Relaxed structures from a DFT study of the Al-terminated θ-CuAl2(110) / 8.2 Cl atoms per nm² / Al2-terminated θ-CuAl2(110) junction

They can include metastable forms and reference structures, such as a clean host or a free molecule. Learned potentials proposed many of the starting structures, and made any amorphous part.

The stack (Al68Cl5Cu37), relaxed in r2SCAN under constraints:
110
Lattice="8.357 0 0 -4.0471 7.3117 0 0 0 42" pbc="T T F"
Al 3.536 1.273 6.5
Al -0.599 3.71 6.5
Al 3.624 6.147 6.5
Cu 1.425 0.054 7.27
Cu -0.642 1.273 7.27
Cu 5.647 2.492 7.27
Cu 3.58 3.71 7.27
Cu 1.512 4.929 7.27
Cu -0.555 6.147 7.27
Al 5.603 0.054 8.041
Al 1.469 2.492 8.041
Al -2.666 4.929 8.041
Al 0 0 9.392
Al 2.85 0.109 9.392
Al 4.222 2.437 9.392
Al -1.285 2.546 9.392
Al 0.088 4.874 9.392
Al 2.937 4.983 9.392
Al 5.603 0.054 10.744
Al 1.469 2.492 10.744
Al -2.666 4.929 10.744
Cu 1.424 0.053 11.494
Cu -0.653 1.247 11.496
Cu 5.635 2.475 11.487
Cu 3.581 3.717 11.496
Cu 1.53 4.951 11.497
Cu -0.544 6.174 11.491
Al -0.6 3.713 12.084
Al 3.534 1.279 12.301
Al 3.631 6.142 12.342
Al 6.303 1.243 13.633
Al 0.769 1.319 13.59
Al 2.17 3.687 13.602
Al 5.007 3.734 13.596
Al -1.962 6.102 13.579
Al 0.861 6.204 13.626
Al -0.609 3.702 14.702
Al 3.599 1.296 15.031
Al 3.597 6.175 15.149
Cu 1.452 0.081 15.638
Cu 3.599 3.734 15.693
Cu 1.479 4.882 15.745
Cu -0.575 6.098 15.718
Cu -0.622 1.32 15.774
Cu 5.688 2.535 15.783
Al 5.592 0.058 16.444
Al 1.537 2.468 16.447
Al -2.71 4.966 16.474
Cu -0.578 3.714 17.019
Al -1.249 7.216 17.786
Cl 2.276 1.897 18.663
Cl 0.822 7.156 18.771
Cl -2.735 5.958 18.864
Cl -0.673 3.293 19.342
Cl 4.089 3.513 20.879
Al -0.138 4.001 21.376
Al 6.794 0.955 22.493
Al 1.144 1.05 22.5
Al 2.366 3.399 22.479
Al -1.536 6.044 22.49
Al 1.269 6.029 22.472
Al 5.692 3.585 22.56
Al 3.935 0.981 23.875
Al 4.088 5.913 23.885
Al -0.167 3.405 24.043
Cu 4.004 3.45 24.512
Cu 6.036 2.191 24.603
Cu 1.973 4.699 24.589
Cu -0.127 5.871 24.626
Cu -0.214 0.992 24.667
Cu -2.186 7.101 24.712
Al 1.924 2.231 25.383
Al -2.248 4.649 25.394
Al 1.98 7.099 25.396
Al 4.651 2.195 26.712
Al -0.868 2.275 26.74
Al 0.527 4.606 26.723
Al 3.365 4.694 26.705
Al -0.732 7.174 26.746
Al -3.644 7.016 26.755
Al 1.9 2.221 28.078
Al -2.245 4.655 28.076
Al 1.984 7.098 28.08
Cu -0.216 1.003 28.824
Cu 6.074 2.222 28.824
Cu 4.006 3.44 28.824
Cu 1.939 4.659 28.824
Cu -0.128 5.877 28.824
Cu -2.196 7.096 28.824
Al 3.963 1.003 29.594
Al -0.172 3.44 29.594
Al 4.05 5.877 29.594
Al 6.716 0.949 30.946
Al 1.209 1.057 30.946
Al 2.581 3.386 30.946
Al 5.431 3.495 30.946
Al -1.553 5.823 30.946
Al 1.297 5.932 30.946
Al 3.963 1.003 32.297
Al -0.172 3.44 32.297
Al 4.05 5.877 32.297
Cu -0.216 1.003 33.067
Cu 6.074 2.222 33.067
Cu 4.006 3.44 33.067
Cu 1.939 4.659 33.067
Cu -0.128 5.877 33.067
Cu -2.196 7.096 33.067
Al 1.895 2.222 33.838
Al -2.24 4.659 33.838
Al 1.983 7.096 33.838

The stack (Al66Cl5Cu36), relaxed in r2SCAN under constraints:
107
Lattice="8.357 0 0 -4.0471 7.3117 0 0 0 42" pbc="T T F"
Al 3.536 1.273 6.5
Al -0.599 3.71 6.5
Al 3.624 6.147 6.5
Cu 1.425 0.054 7.27
Cu -0.642 1.273 7.27
Cu 5.647 2.492 7.27
Cu 3.58 3.71 7.27
Cu 1.512 4.929 7.27
Cu -0.555 6.147 7.27
Al 5.603 0.054 8.041
Al 1.469 2.492 8.041
Al -2.666 4.929 8.041
Al 0 0 9.392
Al 2.85 0.109 9.392
Al 4.222 2.437 9.392
Al -1.285 2.546 9.392
Al 0.088 4.874 9.392
Al 2.937 4.983 9.392
Al 5.603 0.054 10.744
Al 1.469 2.492 10.744
Al -2.666 4.929 10.744
Cu 1.422 0.053 11.486
Cu -0.644 1.272 11.497
Cu 5.651 2.496 11.484
Cu 3.581 3.716 11.484
Cu 1.512 4.928 11.497
Cu -0.555 6.145 11.486
Al 3.538 1.277 12.255
Al -0.601 3.708 12.306
Al 3.623 6.144 12.305
Al 6.296 1.241 13.597
Al 0.779 1.319 13.59
Al 2.17 3.674 13.598
Al 4.989 3.74 13.593
Al -1.983 6.091 13.561
Al 0.862 6.195 13.59
Al 3.547 1.297 14.985
Al -0.609 3.68 15.147
Al 3.599 6.126 15.147
Cu 1.426 0.043 15.644
Cu -0.569 6.145 15.644
Cu -0.658 1.244 15.723
Cu 5.639 2.484 15.718
Cu 3.574 3.702 15.719
Cu 1.491 4.903 15.723
Al 5.557 0.055 16.408
Al 1.487 2.454 16.411
Al -2.678 4.912 16.42
Al -1.324 7.222 17.758
Cl 4.769 0.074 18.712
Cl 1.868 1.775 18.719
Cl -2.333 5.496 18.816
Cl 7.328 1.361 20.912
Cl 1.67 4.673 20.917
Al -0.038 4.951 22.569
Al -4.032 7.306 22.568
Al -1.344 7.301 22.709
Al -1.233 2.683 22.781
Al 2.916 5.163 22.782
Al 5.536 4.8 23.909
Al 1.305 2.337 24.028
Al 1.38 7.217 24.018
Cu 5.504 2.363 24.648
Cu 7.557 1.119 24.706
Cu 3.419 3.593 24.651
Cu 1.337 4.789 24.707
Cu -0.747 5.978 24.836
Cu -2.795 7.187 24.834
Al 3.392 1.161 25.439
Al -0.785 3.568 25.62
Al 3.47 5.988 25.62
Al 6.145 1.093 26.834
Al 1.992 3.54 26.835
Al 4.807 3.568 26.823
Al 0.625 1.206 26.869
Al -2.176 5.901 26.918
Al 0.717 6.079 26.87
Al 3.36 1.118 28.153
Al -0.769 3.552 28.254
Al 3.442 5.996 28.254
Cu 7.539 1.12 28.961
Cu 5.472 2.338 28.961
Cu 3.405 3.557 28.961
Cu 1.337 4.775 28.961
Cu -0.73 5.994 28.961
Cu -2.798 7.213 28.961
Al 1.293 2.338 29.732
Al 5.516 4.775 29.732
Al 1.381 7.213 29.732
Al 4.047 2.284 31.083
Al 6.897 2.393 31.083
Al -0.088 4.721 31.083
Al 2.762 4.83 31.083
Al 4.135 7.158 31.083
Al -1.373 7.267 31.083
Al 1.293 2.338 32.435
Al 5.516 4.775 32.435
Al 1.381 7.213 32.435
Cu 7.539 1.12 33.205
Cu 5.472 2.338 33.205
Cu 3.405 3.557 33.205
Cu 1.337 4.775 33.205
Cu -0.73 5.994 33.205
Cu -2.798 7.213 33.205
Al 3.361 1.12 33.975
Al -0.774 3.557 33.975
Al 3.448 5.994 33.975

The stack (Al68Cl5Cu37), relaxed in r2SCAN under constraints:
110
Lattice="8.357 0 0 -4.0471 7.3117 0 0 0 42" pbc="T T F"
Al 3.536 1.273 6.5
Al -0.599 3.71 6.5
Al 3.624 6.147 6.5
Cu 1.425 0.054 7.27
Cu -0.642 1.273 7.27
Cu 5.647 2.492 7.27
Cu 3.58 3.71 7.27
Cu 1.512 4.929 7.27
Cu -0.555 6.147 7.27
Al 5.603 0.054 8.041
Al 1.469 2.492 8.041
Al -2.666 4.929 8.041
Al 0 0 9.392
Al 2.85 0.109 9.392
Al 4.222 2.437 9.392
Al -1.285 2.546 9.392
Al 0.088 4.874 9.392
Al 2.937 4.983 9.392
Al 5.603 0.054 10.744
Al 1.469 2.492 10.744
Al -2.666 4.929 10.744
Cu 1.43 0.057 11.472
Cu -0.641 1.28 11.49
Cu 5.649 2.492 11.498
Cu 3.574 3.708 11.477
Cu 1.509 4.929 11.503
Cu -0.549 6.146 11.503
Al 3.632 6.146 12.241
Al 3.525 1.278 12.272
Al -0.598 3.707 12.333
Al 6.304 1.228 13.589
Al 0.776 1.314 13.581
Al 2.146 3.67 13.588
Al 4.992 3.763 13.569
Al -1.965 6.118 13.583
Al 0.872 6.165 13.617
Al 3.496 1.279 15.033
Al 3.667 6.151 14.951
Al -0.588 3.698 15.196
Cu 3.577 3.715 15.632
Cu 1.42 0.044 15.681
Cu -0.631 1.269 15.719
Cu 5.638 2.499 15.692
Cu -0.576 6.132 15.725
Cu 1.534 4.926 15.77
Al 5.606 0.06 16.168
Al 1.495 2.432 16.44
Al -2.716 4.942 16.4
Al 2.724 4.681 17.866
Cl 4.784 5.05 18.674
Cl 2.139 2.689 18.758
Cl 1.651 6.074 19.379
Cl -1.188 2.27 19.689
Cl -1.853 6.161 21.234
Al 7.263 1.468 21.664
Al 2.18 6.134 21.696
Al 1.322 3.714 22.599
Al 4.673 6.615 22.622
Al 5.007 0.984 22.959
Al 4.031 3.807 23.017
Al -0.271 5.943 22.95
Cu 0.305 1.755 23.581
Al 6.57 3.223 24.097
Al 2.472 0.801 24.383
Al 2.447 5.738 24.479
Cu 2.36 3.255 24.925
Cu 0.283 4.436 24.937
Cu 6.564 0.864 25.021
Cu -1.725 5.676 24.99
Cu 4.485 2.116 25.082
Cu -3.759 6.947 25.056
Al 4.552 4.5 25.848
Al 0.396 6.932 25.866
Al 0.272 2.066 26.009
Al 3.046 1.995 27.134
Al -1.073 4.433 27.13
Al 1.746 4.498 27.118
Al 3.142 6.858 27.137
Al -2.347 6.964 27.142
Al 5.904 2.104 27.162
Al 4.523 4.465 28.516
Al 0.396 6.904 28.511
Al 0.308 2.037 28.616
Cu 6.551 0.815 29.249
Cu 4.484 2.033 29.249
Cu 2.416 3.252 29.249
Cu 0.349 4.47 29.249
Cu -1.718 5.689 29.249
Cu -3.786 6.908 29.249
Al 2.372 0.815 30.019
Al -1.762 3.252 30.019
Al 2.46 5.689 30.019
Al 5.126 0.76 31.371
Al -0.381 0.869 31.371
Al 0.991 3.198 31.371
Al 3.841 3.306 31.371
Al 5.214 5.635 31.371
Al -0.294 5.743 31.371
Al 2.372 0.815 32.722
Al -1.762 3.252 32.722
Al 2.46 5.689 32.722
Cu 6.551 0.815 33.493
Cu 4.484 2.033 33.493
Cu 2.416 3.252 33.493
Cu 0.349 4.47 33.493
Cu -1.718 5.689 33.493
Cu -3.786 6.908 33.493
Al 0.305 2.033 34.263
Al 4.527 4.47 34.263
Al 0.393 6.908 34.263

The stack (Al68Cl5Cu37), relaxed in r2SCAN under constraints:
110
Lattice="8.357 0 0 -4.0471 7.3117 0 0 0 42" pbc="T T F"
Al 3.536 1.273 6.5
Al -0.599 3.71 6.5
Al 3.624 6.147 6.5
Cu 1.425 0.054 7.27
Cu -0.642 1.273 7.27
Cu 5.647 2.492 7.27
Cu 3.58 3.71 7.27
Cu 1.512 4.929 7.27
Cu -0.555 6.147 7.27
Al 5.603 0.054 8.041
Al 1.469 2.492 8.041
Al -2.666 4.929 8.041
Al 0 0 9.392
Al 2.85 0.109 9.392
Al 4.222 2.437 9.392
Al -1.285 2.546 9.392
Al 0.088 4.874 9.392
Al 2.937 4.983 9.392
Al 5.603 0.054 10.744
Al 1.469 2.492 10.744
Al -2.666 4.929 10.744
Cu 1.422 0.05 11.5
Cu -0.649 1.25 11.491
Cu 5.636 2.476 11.484
Cu 3.582 3.719 11.497
Cu 1.527 4.95 11.487
Cu -0.55 6.17 11.493
Al -0.598 3.711 12.091
Al 3.533 1.279 12.293
Al 3.62 6.148 12.339
Al 6.309 1.232 13.618
Al 0.764 1.3 13.603
Al 2.154 3.675 13.585
Al 5.015 3.737 13.575
Al -1.955 6.126 13.59
Al 0.863 6.202 13.613
Al -0.572 3.68 14.702
Al 3.572 1.291 15.021
Al 3.563 6.197 15.13
Cu 1.437 0.086 15.696
Cu 5.668 2.499 15.738
Cu 3.573 3.721 15.66
Cu 1.476 4.889 15.732
Cu -0.558 6.123 15.725
Cu -0.626 1.329 15.79
Al -2.678 4.924 16.158
Al 5.589 0.064 16.442
Al 1.518 2.487 16.484
Cu -0.629 3.751 17.033
Al -1.229 7.296 17.785
Cl 2.369 2.009 18.675
Cl 0.872 7.221 18.747
Cl -2.592 6.169 19.213
Cl -0.583 3.624 19.35
Cl 2.833 4.662 20.721
Al -1.338 5.02 21.005
Al 4.539 4.558 22.347
Al 0.044 7.006 22.329
Al 0.007 2.043 22.409
Al 5.6 1.958 22.361
Al 1.22 4.392 22.387
Al -2.723 7.007 22.468
Al 2.774 2.036 23.732
Al -1.297 4.473 23.806
Al 2.95 6.972 23.77
Cu 2.867 4.503 24.378
Cu 0.831 5.756 24.445
Cu 6.986 2.061 24.538
Cu 4.9 3.258 24.463
Cu -1.273 6.927 24.528
Cu 0.708 0.861 24.632
Al 4.97 5.698 25.248
Al 4.874 0.851 25.265
Al 0.765 3.305 25.271
Al 7.603 0.762 26.642
Al 2.177 0.929 26.635
Al 3.514 3.261 26.58
Al 6.348 3.341 26.61
Al -0.608 5.662 26.602
Al 2.218 5.744 26.575
Al 4.974 5.718 27.949
Al 4.892 0.85 27.954
Al 0.76 3.287 27.956
Cu 0.713 0.848 28.702
Cu 7.002 2.066 28.702
Cu 4.935 3.285 28.702
Cu 2.868 4.503 28.702
Cu 0.8 5.722 28.702
Cu -1.267 6.941 28.702
Al 2.824 2.066 29.472
Al -1.311 4.503 29.472
Al 2.911 6.941 29.472
Al 5.578 2.012 30.824
Al 0.07 2.121 30.824
Al 1.443 4.449 30.824
Al 4.293 4.558 30.824
Al -2.692 6.886 30.824
Al 0.158 6.995 30.824
Al 2.824 2.066 32.175
Al -1.311 4.503 32.175
Al 2.911 6.941 32.175
Cu 0.713 0.848 32.946
Cu 7.002 2.066 32.946
Cu 4.935 3.285 32.946
Cu 2.868 4.503 32.946
Cu 0.8 5.722 32.946
Cu -1.267 6.941 32.946
Al 4.891 0.848 33.716
Al 0.757 3.285 33.716
Al 4.979 5.722 33.716

The stack (Al66Cl5Cu36), relaxed in r2SCAN under constraints:
107
Lattice="8.357 0 0 -4.0471 7.3117 0 0 0 42" pbc="T T F"
Al 3.536 1.273 6.5
Al -0.599 3.71 6.5
Al 3.624 6.147 6.5
Cu 1.425 0.054 7.27
Cu -0.642 1.273 7.27
Cu 5.647 2.492 7.27
Cu 3.58 3.71 7.27
Cu 1.512 4.929 7.27
Cu -0.555 6.147 7.27
Al 5.603 0.054 8.041
Al 1.469 2.492 8.041
Al -2.666 4.929 8.041
Al 0 0 9.392
Al 2.85 0.109 9.392
Al 4.222 2.437 9.392
Al -1.285 2.546 9.392
Al 0.088 4.874 9.392
Al 2.937 4.983 9.392
Al 5.603 0.054 10.744
Al 1.469 2.492 10.744
Al -2.666 4.929 10.744
Cu 1.422 0.054 11.492
Cu -0.64 1.273 11.502
Cu 5.652 2.494 11.492
Cu 3.577 3.704 11.483
Cu 1.513 4.928 11.489
Cu -0.554 6.153 11.481
Al 3.536 1.273 12.294
Al -0.595 3.718 12.299
Al 3.621 6.14 12.297
Al 6.291 1.199 13.587
Al 0.784 1.325 13.612
Al 2.147 3.687 13.587
Al 4.968 3.781 13.577
Al -1.944 6.099 13.581
Al 0.868 6.161 13.588
Al 3.517 1.269 15.041
Al -0.598 3.663 15.072
Al 3.641 6.173 15.096
Cu 5.633 2.519 15.611
Cu 1.432 0.004 15.679
Cu -0.65 1.264 15.707
Cu 3.527 3.711 15.688
Cu -0.514 6.137 15.691
Al 1.511 4.928 16.123
Al -2.645 4.909 16.384
Al 5.558 0.243 16.526
Al 1.49 2.309 16.547
Cl 5.553 4.286 18.69
Cl 4.915 0.879 18.802
Cl 1.726 1.789 18.878
Cl 0.408 4.713 19.036
Cl 3.514 6.534 19.423
Al -1.422 4.681 20.474
Al 6.295 0.707 20.604
Al 1.354 3.229 20.662
Al 3.284 5.002 21.216
Al -1.116 7.112 21.444
Cu -0.986 2.526 21.625
Al 5.066 3.282 22.372
Al 0.731 0.91 22.499
Al 0.951 5.695 22.562
Cu 4.96 0.832 22.863
Cu 2.913 2.032 22.958
Cu 5.068 5.745 22.966
Cu 3.002 6.933 23.016
Cu -1.194 4.572 23.087
Cu 0.86 3.3 23.166
Al 7.037 2.081 24.05
Al 3.009 4.444 24.003
Al -1.187 6.946 24.091
Al 1.497 1.994 25.211
Al 4.326 2.073 25.159
Al 5.705 4.457 25.184
Al 0.214 4.575 25.248
Al 1.602 6.926 25.175
Al 4.399 6.961 25.193
Al 7.094 2.052 26.646
Al 2.962 4.498 26.615
Al -1.169 6.928 26.675
Cu 4.983 0.835 27.326
Cu 2.915 2.054 27.326
Cu 0.848 3.272 27.326
Cu -1.219 4.491 27.326
Cu 5.07 5.71 27.326
Cu 3.003 6.928 27.326
Al 0.804 0.835 28.096
Al 5.026 3.272 28.096
Al 0.892 5.71 28.096
Al 3.558 0.781 29.448
Al 6.407 0.889 29.448
Al -0.577 3.218 29.448
Al 2.273 3.327 29.448
Al 3.645 5.655 29.448
Al -1.862 5.764 29.448
Al 0.804 0.835 30.799
Al 5.026 3.272 30.799
Al 0.892 5.71 30.799
Cu 4.983 0.835 31.57
Cu 2.915 2.054 31.57
Cu 0.848 3.272 31.57
Cu -1.219 4.491 31.57
Cu 5.07 5.71 31.57
Cu 3.003 6.928 31.57
Al 7.094 2.054 32.34
Al 2.959 4.491 32.34
Al -1.176 6.928 32.34

The stack (Al66Cl5Cu36), relaxed in r2SCAN under constraints:
107
Lattice="8.357 0 0 -4.0471 7.3117 0 0 0 42" pbc="T T F"
Al 3.536 1.273 6.5
Al -0.599 3.71 6.5
Al 3.624 6.147 6.5
Cu 1.425 0.054 7.27
Cu -0.642 1.273 7.27
Cu 5.647 2.492 7.27
Cu 3.58 3.71 7.27
Cu 1.512 4.929 7.27
Cu -0.555 6.147 7.27
Al 5.603 0.054 8.041
Al 1.469 2.492 8.041
Al -2.666 4.929 8.041
Al 0 0 9.392
Al 2.85 0.109 9.392
Al 4.222 2.437 9.392
Al -1.285 2.546 9.392
Al 0.088 4.874 9.392
Al 2.937 4.983 9.392
Al 5.603 0.054 10.744
Al 1.469 2.492 10.744
Al -2.666 4.929 10.744
Cu 1.42 0.053 11.476
Cu -0.643 1.272 11.509
Cu 5.653 2.501 11.492
Cu 3.578 3.706 11.471
Cu 1.513 4.927 11.485
Cu -0.553 6.154 11.48
Al 3.524 1.284 12.269
Al -0.592 3.723 12.322
Al 3.632 6.127 12.296
Al 6.289 1.244 13.574
Al 0.797 1.328 13.594
Al 2.159 3.702 13.595
Al 4.937 3.769 13.596
Al -1.971 6.075 13.556
Al 0.872 6.162 13.576
Al 3.448 1.307 14.992
Al -0.59 3.668 15.122
Al 3.639 6.093 15.097
Cu -0.531 6.121 15.633
Cu -2.632 7.28 15.649
Cu -0.636 1.257 15.667
Cu 5.619 2.552 15.655
Cu 3.487 3.707 15.737
Al 5.57 0.179 16.08
Al 1.473 4.898 16.384
Al 1.481 2.257 16.543
Al -2.647 4.913 16.498
Cl 0.796 5.11 18.636
Cl 5.791 4.557 18.826
Cl 1.604 1.945 18.871
Cl 4.708 1.118 19.558
Cl 3.522 6.782 19.595
Al 1.229 3.668 20.438
Al -1.514 5.106 20.945
Al 6.498 0.893 21.038
Al 3.371 0.266 21.287
Al 3.352 5.077 21.289
Cu -0.725 2.863 21.656
Al 0.836 0.927 22.453
Al 5.206 3.233 22.472
Al 0.931 5.657 22.58
Cu 5.162 5.708 23.026
Cu 3.017 2.032 23.119
Cu 5.034 0.772 23.187
Cu 3.075 6.851 23.182
Cu 0.972 3.282 23.372
Cu -1.141 4.499 23.449
Al 7.169 1.997 24.085
Al 3.085 4.436 24.086
Al -1.149 6.922 24.102
Al 4.402 2.028 25.346
Al 4.473 6.914 25.328
Al 1.581 1.936 25.366
Al 5.734 4.398 25.385
Al 0.305 4.559 25.45
Al 1.683 6.881 25.355
Al 7.151 2.009 26.749
Al 3.029 4.454 26.74
Al -1.114 6.891 26.752
Cu 5.046 0.793 27.484
Cu 2.978 2.012 27.484
Cu 0.911 3.23 27.484
Cu -1.156 4.449 27.484
Cu 5.133 5.668 27.484
Cu 3.066 6.886 27.484
Al 0.867 0.793 28.255
Al 5.089 3.23 28.255
Al 0.955 5.668 28.255
Al 3.621 0.739 29.606
Al 6.471 0.847 29.606
Al -0.514 3.176 29.606
Al 2.336 3.285 29.606
Al 3.708 5.613 29.606
Al -1.799 5.722 29.606
Al 0.867 0.793 30.958
Al 5.089 3.23 30.958
Al 0.955 5.668 30.958
Cu 5.046 0.793 31.728
Cu 2.978 2.012 31.728
Cu 0.911 3.23 31.728
Cu -1.156 4.449 31.728
Cu 5.133 5.668 31.728
Cu 3.066 6.886 31.728
Al 7.157 2.012 32.498
Al 3.022 4.449 32.498
Al -1.113 6.886 32.498

The stack (Al66Cl5Cu36), relaxed in r2SCAN under constraints:
107
Lattice="8.357 0 0 -4.0471 7.3117 0 0 0 42" pbc="T T F"
Al 3.536 1.273 6.5
Al -0.599 3.71 6.5
Al 3.624 6.147 6.5
Cu 1.425 0.054 7.27
Cu -0.642 1.273 7.27
Cu 5.647 2.492 7.27
Cu 3.58 3.71 7.27
Cu 1.512 4.929 7.27
Cu -0.555 6.147 7.27
Al 5.603 0.054 8.041
Al 1.469 2.492 8.041
Al -2.666 4.929 8.041
Al 0 0 9.392
Al 2.85 0.109 9.392
Al 4.222 2.437 9.392
Al -1.285 2.546 9.392
Al 0.088 4.874 9.392
Al 2.937 4.983 9.392
Al 5.603 0.054 10.744
Al 1.469 2.492 10.744
Al -2.666 4.929 10.744
Cu 1.422 0.055 11.486
Cu -0.645 1.273 11.498
Cu 5.651 2.497 11.485
Cu 3.58 3.717 11.485
Cu 1.511 4.929 11.497
Cu -0.556 6.146 11.487
Al 3.538 1.278 12.255
Al -0.601 3.709 12.309
Al 3.622 6.145 12.307
Al 6.294 1.245 13.6
Al 0.777 1.324 13.59
Al 2.169 3.679 13.599
Al 4.988 3.744 13.594
Al -1.983 6.094 13.563
Al 0.86 6.2 13.591
Al 3.546 1.306 14.989
Al -0.612 3.691 15.152
Al 3.597 6.135 15.151
Cu 1.425 0.053 15.642
Cu -0.571 6.156 15.647
Cu -0.661 1.253 15.724
Cu 5.638 2.493 15.72
Cu 3.573 3.711 15.72
Cu 1.489 4.912 15.724
Al 5.556 0.063 16.419
Al 1.483 2.465 16.415
Al -2.681 4.923 16.43
Al -1.321 7.239 17.762
Cl 4.769 0.089 18.722
Cl 1.848 1.785 18.716
Cl -2.344 5.519 18.801
Cl 2.561 4.83 20.605
Cl -1.226 2.411 20.681
Al -0.322 0.946 22.371
Al 2.633 6.026 22.401
Al -0.342 6.087 22.395
Al 2.421 1.101 22.518
Al -1.469 3.758 22.51
Al 5.173 0.925 23.659
Al -3.066 5.88 23.675
Al 1.068 3.391 23.824
Cu -1.076 2.18 24.441
Cu 5.239 3.418 24.378
Cu 3.183 4.665 24.466
Cu 1.098 5.841 24.458
Cu 0.987 0.956 24.627
Cu -1.002 7.045 24.634
Al 3.162 2.213 25.211
Al 3.186 7.066 25.339
Al -1.039 4.624 25.357
Al 5.896 2.163 26.592
Al 0.363 2.279 26.639
Al 1.75 4.603 26.609
Al 4.569 4.634 26.596
Al 0.472 7.144 26.636
Al -2.42 6.962 26.686
Al 3.116 2.185 27.938
Al -1.013 4.616 28.002
Al 3.198 7.061 28
Cu 1.006 0.966 28.727
Cu -1.061 2.184 28.727
Cu 5.229 3.403 28.727
Cu 3.161 4.622 28.727
Cu 1.094 5.84 28.727
Cu -0.973 7.059 28.727
Al 5.185 0.966 29.498
Al 1.05 3.403 29.498
Al -3.084 5.84 29.498
Al -0.418 0.911 30.849
Al 2.431 1.02 30.849
Al 3.804 3.349 30.849
Al -1.703 3.457 30.849
Al -0.331 5.786 30.849
Al 2.519 5.895 30.849
Al 5.185 0.966 32.2
Al 1.05 3.403 32.2
Al -3.084 5.84 32.2
Cu 1.006 0.966 32.971
Cu -1.061 2.184 32.971
Cu 5.229 3.403 32.971
Cu 3.161 4.622 32.971
Cu 1.094 5.84 32.971
Cu -0.973 7.059 32.971
Al 3.118 2.184 33.741
Al -1.017 4.622 33.741
Al 3.205 7.059 33.741

The stack (Al68Cl5Cu37), relaxed in r2SCAN under constraints:
110
Lattice="8.357 0 0 -4.0471 7.3117 0 0 0 42" pbc="T T F"
Al 3.536 1.273 6.5
Al -0.599 3.71 6.5
Al 3.624 6.147 6.5
Cu 1.425 0.054 7.27
Cu -0.642 1.273 7.27
Cu 5.647 2.492 7.27
Cu 3.58 3.71 7.27
Cu 1.512 4.929 7.27
Cu -0.555 6.147 7.27
Al 5.603 0.054 8.041
Al 1.469 2.492 8.041
Al -2.666 4.929 8.041
Al 0 0 9.392
Al 2.85 0.109 9.392
Al 4.222 2.437 9.392
Al -1.285 2.546 9.392
Al 0.088 4.874 9.392
Al 2.937 4.983 9.392
Al 5.603 0.054 10.744
Al 1.469 2.492 10.744
Al -2.666 4.929 10.744
Cu 1.43 0.057 11.472
Cu -0.642 1.28 11.488
Cu 5.649 2.492 11.499
Cu 3.573 3.708 11.48
Cu 1.508 4.929 11.503
Cu -0.548 6.147 11.505
Al 3.631 6.146 12.239
Al 3.525 1.279 12.273
Al -0.597 3.707 12.334
Al 6.303 1.228 13.591
Al 0.775 1.318 13.578
Al 2.141 3.674 13.592
Al 4.992 3.76 13.573
Al -1.964 6.118 13.581
Al 0.876 6.164 13.623
Al 3.664 6.152 14.944
Al 3.5 1.281 15.035
Al -0.586 3.702 15.201
Cu 3.573 3.716 15.634
Cu 1.421 0.049 15.669
Cu -0.629 1.273 15.717
Cu 5.64 2.501 15.695
Cu -0.575 6.135 15.726
Cu 1.54 4.931 15.787
Al 5.609 0.062 16.184
Al 1.499 2.436 16.443
Al -2.72 4.947 16.394
Al 2.61 4.732 17.945
Cl 4.738 5.104 18.596
Cl 2.122 2.654 18.738
Cl 1.702 5.98 19.549
Cl -1.23 3.171 19.783
Cl -3.428 7.242 21.214
Al 6.398 3.186 21.787
Cu 2.094 5.328 21.792
Al 3.876 3.554 22.822
Al 5.31 0.982 22.895
Al -0.258 1.25 22.914
Al -2.805 5.696 22.891
Al -0.061 5.914 22.915
Al 1.159 3.442 22.996
Al 2.706 5.922 24.159
Al 2.642 1.128 24.305
Al -1.455 3.529 24.448
Cu -3.533 7.177 24.92
Cu 6.793 1.04 25.045
Cu 4.752 2.326 25.01
Cu -1.455 6.004 25.031
Cu 2.678 3.525 25.106
Cu 0.617 4.748 25.105
Al 0.569 2.277 25.84
Al 4.768 4.772 25.771
Al 0.667 7.176 25.792
Al 3.322 2.222 27.148
Al 6.169 2.342 27.145
Al 3.429 7.128 27.13
Al -2.12 7.234 27.13
Al -0.822 4.689 27.164
Al 2.047 4.821 27.174
Al 0.572 2.297 28.515
Al 4.785 4.748 28.477
Al 0.656 7.179 28.496
Cu 6.814 1.086 29.245
Cu 4.746 2.304 29.245
Cu 2.679 3.523 29.245
Cu 0.612 4.741 29.245
Cu -1.456 5.96 29.245
Cu -3.523 7.179 29.245
Al 2.635 1.086 30.016
Al -1.5 3.523 30.016
Al 2.723 5.96 30.016
Al 5.389 1.031 31.367
Al -0.118 1.14 31.367
Al 1.254 3.469 31.367
Al 4.104 3.577 31.367
Al -2.881 5.906 31.367
Al -0.031 6.014 31.367
Al 2.635 1.086 32.719
Al -1.5 3.523 32.719
Al 2.723 5.96 32.719
Cu 6.814 1.086 33.489
Cu 4.746 2.304 33.489
Cu 2.679 3.523 33.489
Cu 0.612 4.741 33.489
Cu -1.456 5.96 33.489
Cu -3.523 7.179 33.489
Al 0.568 2.304 34.26
Al 4.79 4.741 34.26
Al 0.655 7.179 34.26
